Relaxed crystal structures

BaAg2GeSeS3 (Cm), relaxed in r2SCAN:
{"group": "Cm", "cell": {"a": 9.823, "b": 9.698, "c": 6.429, "beta": 140.34}, "sites": [["Ba", "2a", 0, 0, 0], ["Ge", "2a", 0.4933, 0, 0.0102], ["Ag", "4b", 0.4868, 0.2571, 0.4865], ["Se", "2a", 0.5344, 0, 0.6945], ["S", "2a", 0.1495, 0, 0.6902], ["S", "4b", 0.6489, 0.189, 0.3156]]}

CsRhGeSeS3 (R-3), relaxed in r2SCAN:
{"group": "R-3", "cell": {"a": 6.102, "c": 37.07}, "sites": [["Cs", "6c", 0, 0, 0.2128], ["Rh", "6c", 0, 0, 0.3336], ["Ge", "6c", 0, 0, 0.0519], ["Se", "6c", 0, 0, 0.1138], ["S", "18f", 0.3684, 0.0012, 0.037]]}

CsRhGeSe2S2 (R3), relaxed in r2SCAN:
{"group": "R3", "cell": {"a": 6.22, "c": 37.082}, "sites": [["Cs", "3a", 0, 0, 0.2167], ["Cs", "3a", 0, 0, 0.7955], ["Rh", "3a", 0, 0, 0.333], ["Rh", "3a", 0, 0, 0.6661], ["Ge", "3a", 0, 0, 0.0559], ["Ge", "3a", 0, 0, 0.9482], ["Se", "3a", 0, 0, 0.1179], ["S", "3a", 0, 0, 0.8899], ["Se", "9b", 0.3797, 0.0007, 0.0401], ["S", "9b", 0.6375, 0.9996, 0.9633]]}

TlRhGeSeS3 (R-3), relaxed in r2SCAN:
{"group": "R-3", "cell": {"a": 6.004, "c": 35.375}, "sites": [["Tl", "6c", 0, 0, 0.213], ["Rh", "6c", 0, 0, 0.3339], ["Ge", "6c", 0, 0, 0.0559], ["Se", "6c", 0, 0, 0.1208], ["S", "18f", 0.3716, 0.0031, 0.0396]]}

KRhGeSeS3 (R-3), relaxed in r2SCAN:
{"group": "R-3", "cell": {"a": 6.021, "c": 35.333}, "sites": [["K", "6c", 0, 0, 0.2147], ["Rh", "6c", 0, 0, 0.3338], ["Ge", "6c", 0, 0, 0.0558], ["Se", "6c", 0, 0, 0.1205], ["S", "18f", 0.3705, 0.0024, 0.0395]]}

CsCrGeSeS3 (R-3), relaxed in r2SCAN:
{"group": "R-3", "cell": {"a": 6.111, "c": 37.456}, "sites": [["Cs", "6c", 0, 0, 0.2137], ["Cr", "6c", 0, 0, 0.3337], ["Ge", "6c", 0, 0, 0.0541], ["Se", "6c", 0, 0, 0.1151], ["S", "18f", 0.3605, 0.0014, 0.0374]]}

RbCrGeSe2S2 (R3), relaxed in r2SCAN:
{"group": "R3", "cell": {"a": 6.203, "c": 36.341}, "sites": [["Rb", "3a", 0, 0, 0.2205], ["Rb", "3a", 0, 0, 0.7961], ["Cr", "3a", 0, 0, 0.3354], ["Cr", "3a", 0, 0, 0.668], ["Ge", "3a", 0, 0, 0.0628], ["Ge", "3a", 0, 0, 0.9468], ["Se", "3a", 0, 0, 0.1258], ["S", "3a", 0, 0, 0.8878], ["Se", "9b", 0.3738, 0.001, 0.0452], ["S", "9b", 0.6451, 0.9986, 0.9645]]}

TlCrGeSeS3 (R-3), relaxed in r2SCAN:
{"group": "R-3", "cell": {"a": 6.007, "c": 35.663}, "sites": [["Tl", "6c", 0, 0, 0.2139], ["Cr", "6c", 0, 0, 0.3339], ["Ge", "6c", 0, 0, 0.0579], ["Se", "6c", 0, 0, 0.122], ["S", "18f", 0.3643, 0.0027, 0.0401]]}

TlCrGeSeS3 (P-1), relaxed in r2SCAN:
{"group": "P-1", "cell": {"a": 6, "b": 6.003, "c": 11.964, "alpha": 90.94, "beta": 79.68, "gamma": 119.8}, "sites": [["Tl", "2i", 0.5144, 0.2672, 0.3631], ["Cr", "2i", 0.3346, 0.6646, 0.0019], ["Ge", "2i", 0.9202, 0.9657, 0.1761], ["Se", "2i", 0.8507, 0.941, 0.371], ["S", "2i", 0.3097, 0.9791, 0.1204], ["S", "2i", 0.9424, 0.3375, 0.1201], ["S", "2i", 0.5814, 0.6111, 0.1248]]}

TlRhGeS4 (R-3), relaxed in r2SCAN:
{"group": "R-3", "cell": {"a": 5.993, "c": 34.576}, "sites": [["Tl", "6c", 0, 0, 0.2111], ["Rh", "6c", 0, 0, 0.3338], ["Ge", "6c", 0, 0, 0.0575], ["S", "6c", 0, 0, 0.1199], ["S", "18f", 0.3714, 0.0027, 0.0406]]}

TlCrGeSeS3 (P21/m), relaxed in r2SCAN:
{"group": "P2_1/m", "cell": {"a": 8.507, "b": 3.659, "c": 11.302, "beta": 110.71}, "sites": [["Tl", "2e", 0.2983, 0.75, 0.3886], ["Cr", "2e", 0.1881, 0.25, 0.0371], ["Ge", "2e", 0.6913, 0.25, 0.2355], ["Se", "2e", 0.8452, 0.75, 0.3619], ["S", "2e", 0.0788, 0.75, 0.1252], ["S", "2e", 0.4328, 0.25, 0.2374], ["S", "2e", 0.3143, 0.75, 0.9612]]}

TlCrGeSeS3 (P21/m), relaxed in r2SCAN:
{"group": "P2_1/m", "cell": {"a": 8.645, "b": 3.6, "c": 11.14, "beta": 110.95}, "sites": [["Tl", "2e", 0.268, 0.75, 0.4045], ["Cr", "2e", 0.1854, 0.25, 0.0385], ["Ge", "2e", 0.7016, 0.25, 0.2399], ["S", "2e", 0.8477, 0.75, 0.3541], ["S", "2e", 0.0767, 0.75, 0.1276], ["Se", "2e", 0.4398, 0.25, 0.2556], ["S", "2e", 0.3138, 0.75, 0.9622]]}
